Relaxed structures from a DFT study of BC adsorbed on Si-terminated IrSi(011) (axes b < a < c)

They can include metastable forms and reference structures, such as a clean host or a free molecule. Learned potentials proposed many of the starting structures, and made any amorphous part.

A slab (BCIr48Si48), relaxed in rev-vdW-DF2 with the first 48 atoms held:
98
Lattice="13.176 0 0 -5.5698 11.9409 0 0 0 22.5" pbc="T T F"
Si 6.923 2.416 6
Si -0.296 2.818 6
Si 2.237 5.401 6
Si 8.194 5.803 6
Si -2.449 8.386 6
Si 3.507 8.788 6
Si 6.04 11.371 6
Si -1.179 11.774 6
Ir 0.398 0.6 6.788
Ir 4.62 2.107 6.788
Ir 8.888 3.585 6.788
Ir -0.066 5.092 6.788
Ir 4.201 6.571 6.788
Ir 8.423 8.078 6.788
Ir -0.485 9.556 6.788
Ir 3.737 11.063 6.788
Ir 6.696 0.194 7.05
Ir 10.963 1.672 7.05
Ir 2.009 3.179 7.05
Ir 6.277 4.657 7.05
Ir -2.677 6.164 7.05
Ir 1.59 7.643 7.05
Ir 5.812 9.15 7.05
Ir -3.096 10.628 7.05
Si 2.703 0.961 7.837
Si 8.66 1.364 7.837
Si 11.193 3.947 7.837
Si 3.973 4.349 7.837
Si 6.506 6.932 7.837
Si -0.713 7.334 7.837
Si 1.82 9.917 7.837
Si 7.777 10.319 7.837
Si 12.434 0.724 8.916
Si 5.215 1.126 8.916
Si 7.747 3.709 8.916
Si 0.528 4.111 8.916
Si 3.061 6.694 8.916
Si 9.018 7.096 8.916
Si -1.625 9.68 8.916
Si 4.331 10.082 8.916
Ir 10.131 0.415 9.704
Ir 1.222 1.894 9.704
Ir 5.444 3.401 9.704
Ir 9.712 4.879 9.704
Ir 0.758 6.386 9.704
Ir 5.025 7.864 9.704
Ir -3.929 9.371 9.704
Ir 0.339 10.849 9.704
Ir 7.529 1.505 9.902
Ir -1.377 2.979 9.914
Ir 2.833 4.481 9.917
Ir 7.115 5.96 9.914
Ir 2.433 8.951 9.904
Ir 6.632 10.45 9.901
Ir -1.813 7.52 9.972
Ir -2.281 11.915 9.955
Si 9.506 2.646 10.745
Si -1.164 5.256 10.741
Si 4.82 5.634 10.734
Si 7.312 8.244 10.729
Si 2.643 11.225 10.745
Si -4.586 11.618 10.714
Si 3.507 2.274 10.753
Si 0.167 8.641 10.753
Si 0.126 2.137 11.873
Si 6.141 2.478 11.882
Si 8.604 5.112 11.884
Si 1.454 5.477 11.875
Si 3.892 8.095 11.882
Si -3.279 8.488 11.857
Si -0.765 11.098 11.853
Si 5.274 11.45 11.885
Ir 6.866 0.264 12.541
Ir 10.995 1.838 12.579
Ir 2.17 3.277 12.623
Ir 6.297 4.823 12.579
Ir -2.521 6.239 12.569
Ir 1.57 7.828 12.564
Ir 5.958 9.228 12.572
Ir 4.199 1.336 12.8
Ir 8.381 2.869 12.81
Ir -0.478 4.312 12.801
Ir 3.687 5.851 12.789
Ir 7.996 7.309 12.783
Ir -1.078 8.766 12.844
Ir 3.329 10.282 12.809
Ir 7.531 11.819 12.803
Ir -3.023 10.774 12.893
Si 9.108 0.631 13.415
Si 1.845 1.1 13.442
Si 4.431 3.612 13.423
Si 10.357 4.039 13.407
Si 5.656 7.016 13.406
Si -0.245 6.569 13.455
Si 8.171 9.57 13.46
Si 1.104 9.992 13.636
B -1.658 10.395 14.273
C -0.38 9.863 14.632

A slab (BCIr48Si48), relaxed in rev-vdW-DF2 with the first 48 atoms held:
98
Lattice="13.176 0 0 -5.5698 11.9409 0 0 0 22.5" pbc="T T F"
Si 6.923 2.416 6
Si -0.296 2.818 6
Si 2.237 5.401 6
Si 8.194 5.803 6
Si -2.449 8.386 6
Si 3.507 8.788 6
Si 6.04 11.371 6
Si -1.179 11.774 6
Ir 0.398 0.6 6.788
Ir 4.62 2.107 6.788
Ir 8.888 3.585 6.788
Ir -0.066 5.092 6.788
Ir 4.201 6.571 6.788
Ir 8.423 8.078 6.788
Ir -0.485 9.556 6.788
Ir 3.737 11.063 6.788
Ir 6.696 0.194 7.05
Ir 10.963 1.672 7.05
Ir 2.009 3.179 7.05
Ir 6.277 4.657 7.05
Ir -2.677 6.164 7.05
Ir 1.59 7.643 7.05
Ir 5.812 9.15 7.05
Ir -3.096 10.628 7.05
Si 2.703 0.961 7.837
Si 8.66 1.364 7.837
Si 11.193 3.947 7.837
Si 3.973 4.349 7.837
Si 6.506 6.932 7.837
Si -0.713 7.334 7.837
Si 1.82 9.917 7.837
Si 7.777 10.319 7.837
Si 12.434 0.724 8.916
Si 5.215 1.126 8.916
Si 7.747 3.709 8.916
Si 0.528 4.111 8.916
Si 3.061 6.694 8.916
Si 9.018 7.096 8.916
Si -1.625 9.68 8.916
Si 4.331 10.082 8.916
Ir 10.131 0.415 9.704
Ir 1.222 1.894 9.704
Ir 5.444 3.401 9.704
Ir 9.712 4.879 9.704
Ir 0.758 6.386 9.704
Ir 5.025 7.864 9.704
Ir -3.929 9.371 9.704
Ir 0.339 10.849 9.704
Ir 7.529 1.502 9.92
Ir -1.38 2.974 9.916
Ir 2.833 4.486 9.918
Ir 7.113 5.95 9.912
Ir -1.845 7.477 9.914
Ir 2.417 8.961 9.939
Ir 6.637 10.465 9.907
Ir -2.264 11.921 9.929
Si 3.507 2.267 10.73
Si -1.172 5.258 10.734
Si 4.811 5.631 10.724
Si 7.373 8.229 10.681
Si 9.505 2.655 10.756
Si 0.129 8.615 10.768
Si 2.633 11.219 10.757
Si -4.541 11.594 10.769
Si 3.817 8.073 11.847
Si 5.229 11.521 11.81
Si 0.087 2.098 11.879
Si 6.124 2.427 11.874
Si 8.591 5.111 11.874
Si 1.43 5.476 11.88
Si -3.26 8.474 11.876
Si -0.798 11.057 11.891
Ir 5.862 9.109 12.44
Ir 6.264 4.778 12.543
Ir 6.898 0.211 12.576
Ir 10.96 1.895 12.623
Ir 2.134 3.223 12.574
Ir -2.543 6.26 12.572
Ir 1.599 7.837 12.654
Ir -3.14 10.757 12.668
Ir 4.178 1.295 12.771
Ir 8.341 2.888 12.81
Ir -0.498 4.327 12.791
Ir 3.661 5.829 12.781
Ir 7.979 7.314 12.759
Ir -1.014 8.841 12.827
Ir 7.42 11.796 12.806
Ir 3.457 10.361 13.114
Si 4.392 3.573 13.4
Si 10.332 4.069 13.433
Si -0.293 6.596 13.427
Si 5.673 6.93 13.382
Si 9.1 0.728 13.482
Si 1.815 1.015 13.452
Si 0.981 9.992 13.48
Si 8.293 9.496 13.747
B 5.227 10.3 14.124
C 6.689 10.274 14.21

A slab (BCIr48Si48), relaxed in rev-vdW-DF2 with the first 48 atoms held:
98
Lattice="13.176 0 0 -5.5698 11.9409 0 0 0 22.5" pbc="T T F"
Si 6.923 2.416 6
Si -0.296 2.818 6
Si 2.237 5.401 6
Si 8.194 5.803 6
Si -2.449 8.386 6
Si 3.507 8.788 6
Si 6.04 11.371 6
Si -1.179 11.774 6
Ir 0.398 0.6 6.788
Ir 4.62 2.107 6.788
Ir 8.888 3.585 6.788
Ir -0.066 5.092 6.788
Ir 4.201 6.571 6.788
Ir 8.423 8.078 6.788
Ir -0.485 9.556 6.788
Ir 3.737 11.063 6.788
Ir 6.696 0.194 7.05
Ir 10.963 1.672 7.05
Ir 2.009 3.179 7.05
Ir 6.277 4.657 7.05
Ir -2.677 6.164 7.05
Ir 1.59 7.643 7.05
Ir 5.812 9.15 7.05
Ir -3.096 10.628 7.05
Si 2.703 0.961 7.837
Si 8.66 1.364 7.837
Si 11.193 3.947 7.837
Si 3.973 4.349 7.837
Si 6.506 6.932 7.837
Si -0.713 7.334 7.837
Si 1.82 9.917 7.837
Si 7.777 10.319 7.837
Si 12.434 0.724 8.916
Si 5.215 1.126 8.916
Si 7.747 3.709 8.916
Si 0.528 4.111 8.916
Si 3.061 6.694 8.916
Si 9.018 7.096 8.916
Si -1.625 9.68 8.916
Si 4.331 10.082 8.916
Ir 10.131 0.415 9.704
Ir 1.222 1.894 9.704
Ir 5.444 3.401 9.704
Ir 9.712 4.879 9.704
Ir 0.758 6.386 9.704
Ir 5.025 7.864 9.704
Ir -3.929 9.371 9.704
Ir 0.339 10.849 9.704
Ir 3.323 0 9.887
Ir 7.521 1.49 9.918
Ir -1.378 2.973 9.899
Ir 2.836 4.487 9.919
Ir 7.129 5.99 9.924
Ir -1.855 7.472 9.92
Ir 2.438 8.949 9.908
Ir 6.633 10.445 9.969
Si 3.513 2.264 10.736
Si 9.501 2.652 10.719
Si -1.197 5.254 10.736
Si 4.832 5.642 10.676
Si 0.138 8.619 10.717
Si -4.531 11.607 10.672
Si 7.289 8.25 10.832
Si 2.632 11.214 10.755
Si 0.091 2.139 11.87
Si 6.127 2.403 11.871
Si 8.573 5.108 11.88
Si 1.369 5.428 11.856
Si 3.979 8.064 11.915
Si -3.308 8.441 11.913
Si -0.73 11.062 11.859
Si 5.238 11.375 11.872
Ir 10.965 1.802 12.534
Ir 6.263 4.744 12.476
Ir 1.606 7.775 12.533
Ir -3.031 10.807 12.464
Ir 6.861 0.229 12.624
Ir 2.137 3.224 12.574
Ir -2.575 6.237 12.601
Ir 3.604 5.759 12.682
Ir 5.996 9.206 12.741
Ir 7.48 11.804 12.692
Ir 4.188 1.293 12.789
Ir 8.365 2.832 12.771
Ir -0.533 4.309 12.8
Ir -1.014 8.809 12.762
Ir 3.322 10.245 12.811
Ir 7.952 7.289 12.916
Si 9.112 0.599 13.42
Si 1.833 1.017 13.385
Si 4.402 3.558 13.398
Si 10.315 4.002 13.407
Si -0.297 6.596 13.405
Si 0.972 9.945 13.409
Si 5.49 6.632 13.612
Si 8.439 9.837 13.638
C 6.265 7.92 14.493
B 7.483 8.637 14.688

A slab (BCIr48Si48), relaxed in rev-vdW-DF2 with the first 48 atoms held:
98
Lattice="13.176 0 0 -5.5698 11.9409 0 0 0 22.5" pbc="T T F"
Si 6.923 2.416 6
Si -0.296 2.818 6
Si 2.237 5.401 6
Si 8.194 5.803 6
Si -2.449 8.386 6
Si 3.507 8.788 6
Si 6.04 11.371 6
Si -1.179 11.774 6
Ir 0.398 0.6 6.788
Ir 4.62 2.107 6.788
Ir 8.888 3.585 6.788
Ir -0.066 5.092 6.788
Ir 4.201 6.571 6.788
Ir 8.423 8.078 6.788
Ir -0.485 9.556 6.788
Ir 3.737 11.063 6.788
Ir 6.696 0.194 7.05
Ir 10.963 1.672 7.05
Ir 2.009 3.179 7.05
Ir 6.277 4.657 7.05
Ir -2.677 6.164 7.05
Ir 1.59 7.643 7.05
Ir 5.812 9.15 7.05
Ir -3.096 10.628 7.05
Si 2.703 0.961 7.837
Si 8.66 1.364 7.837
Si 11.193 3.947 7.837
Si 3.973 4.349 7.837
Si 6.506 6.932 7.837
Si -0.713 7.334 7.837
Si 1.82 9.917 7.837
Si 7.777 10.319 7.837
Si 12.434 0.724 8.916
Si 5.215 1.126 8.916
Si 7.747 3.709 8.916
Si 0.528 4.111 8.916
Si 3.061 6.694 8.916
Si 9.018 7.096 8.916
Si -1.625 9.68 8.916
Si 4.331 10.082 8.916
Ir 10.131 0.415 9.704
Ir 1.222 1.894 9.704
Ir 5.444 3.401 9.704
Ir 9.712 4.879 9.704
Ir 0.758 6.386 9.704
Ir 5.025 7.864 9.704
Ir -3.929 9.371 9.704
Ir 0.339 10.849 9.704
Ir 7.524 1.503 9.912
Ir 11.778 2.968 9.925
Ir 2.845 4.498 9.905
Ir 7.11 5.964 9.916
Ir -1.852 7.466 9.916
Ir 2.428 8.943 9.915
Ir -2.256 11.936 9.909
Ir 6.675 10.507 9.98
Si 3.539 2.269 10.733
Si 9.481 2.668 10.726
Si 0.131 8.619 10.731
Si 2.631 11.226 10.734
Si -1.17 5.24 10.765
Si 4.82 5.635 10.75
Si 7.318 8.249 10.753
Si -4.512 11.609 10.787
Si 0.099 2.172 11.769
Si 6.15 2.511 11.878
Si 8.59 5.141 11.86
Si 1.422 5.442 11.902
Si 3.927 8.112 11.883
Si -3.234 8.473 11.879
Si -0.789 11.084 11.882
Si 5.208 11.467 11.873
Ir 2.175 3.252 12.506
Ir 6.851 0.28 12.574
Ir 6.3 4.841 12.601
Ir -2.485 6.248 12.577
Ir 1.602 7.787 12.573
Ir 5.977 9.248 12.615
Ir -3.104 10.83 12.618
Ir 10.98 1.823 12.733
Ir 4.232 1.348 12.804
Ir 8.386 2.87 12.808
Ir 3.688 5.869 12.807
Ir 8.02 7.32 12.809
Ir -0.998 8.832 12.788
Ir 3.305 10.288 12.797
Ir 7.394 11.823 12.85
Ir -0.539 4.239 12.995
Si 4.413 3.633 13.424
Si 5.667 7.036 13.413
Si 0.972 9.999 13.393
Si 9.067 0.619 13.479
Si 10.265 4.112 13.459
Si -0.262 6.594 13.458
Si 8.229 9.603 13.458
Si 2.072 0.99 13.67
B -0.551 2.281 13.963
C 0.409 1.214 14.325

A slab (BCIr48Si48), relaxed in rev-vdW-DF2 with the first 48 atoms held:
98
Lattice="13.176 0 0 -5.5698 11.9409 0 0 0 22.5" pbc="T T F"
Si 6.923 2.416 6
Si -0.296 2.818 6
Si 2.237 5.401 6
Si 8.194 5.803 6
Si -2.449 8.386 6
Si 3.507 8.788 6
Si 6.04 11.371 6
Si -1.179 11.774 6
Ir 0.398 0.6 6.788
Ir 4.62 2.107 6.788
Ir 8.888 3.585 6.788
Ir -0.066 5.092 6.788
Ir 4.201 6.571 6.788
Ir 8.423 8.078 6.788
Ir -0.485 9.556 6.788
Ir 3.737 11.063 6.788
Ir 6.696 0.194 7.05
Ir 10.963 1.672 7.05
Ir 2.009 3.179 7.05
Ir 6.277 4.657 7.05
Ir -2.677 6.164 7.05
Ir 1.59 7.643 7.05
Ir 5.812 9.15 7.05
Ir -3.096 10.628 7.05
Si 2.703 0.961 7.837
Si 8.66 1.364 7.837
Si 11.193 3.947 7.837
Si 3.973 4.349 7.837
Si 6.506 6.932 7.837
Si -0.713 7.334 7.837
Si 1.82 9.917 7.837
Si 7.777 10.319 7.837
Si 12.434 0.724 8.916
Si 5.215 1.126 8.916
Si 7.747 3.709 8.916
Si 0.528 4.111 8.916
Si 3.061 6.694 8.916
Si 9.018 7.096 8.916
Si -1.625 9.68 8.916
Si 4.331 10.082 8.916
Ir 10.131 0.415 9.704
Ir 1.222 1.894 9.704
Ir 5.444 3.401 9.704
Ir 9.712 4.879 9.704
Ir 0.758 6.386 9.704
Ir 5.025 7.864 9.704
Ir -3.929 9.371 9.704
Ir 0.339 10.849 9.704
Ir 3.328 0.038 9.95
Ir 7.535 1.498 9.92
Ir -1.375 2.98 9.909
Ir 2.846 4.493 9.926
Ir -1.845 7.48 9.912
Ir 2.432 8.963 9.921
Ir 6.646 10.467 9.921
Ir 7.11 5.973 9.962
Si -1.172 5.263 10.74
Si 3.519 2.302 10.815
Si 9.5 2.659 10.768
Si 4.832 5.62 10.774
Si 7.312 8.261 10.753
Si 0.134 8.635 10.755
Si 2.632 11.231 10.777
Si -4.537 11.613 10.757
Si 6.194 2.494 11.768
Si 0.131 2.163 11.873
Si 8.609 5.125 11.902
Si 1.482 5.536 11.852
Si 3.961 8.168 11.879
Si -3.2 8.516 11.885
Si -0.717 11.157 11.893
Si 5.298 11.482 11.886
Ir 10.995 1.912 12.564
Ir 2.169 3.308 12.621
Ir -2.505 6.287 12.583
Ir 1.649 7.873 12.605
Ir 6.001 9.271 12.636
Ir -3.026 10.865 12.631
Ir 6.895 0.331 12.657
Ir 6.355 4.756 12.739
Ir -0.456 4.372 12.802
Ir 3.727 5.927 12.818
Ir 8.021 7.334 12.793
Ir -0.967 8.899 12.826
Ir 3.355 10.337 12.849
Ir 7.527 11.878 12.821
Ir 4.293 1.401 12.885
Ir 8.435 2.89 13.098
Si 1.917 1.094 13.426
Si -0.237 6.657 13.4
Si 8.264 9.623 13.404
Si 1.012 10.05 13.448
Si 9.185 0.65 13.46
Si 10.432 4.099 13.476
Si 5.708 7.031 13.456
C 5.229 2.926 14.025
B 6.69 3.057 14.061
Si 3.773 4 14.161
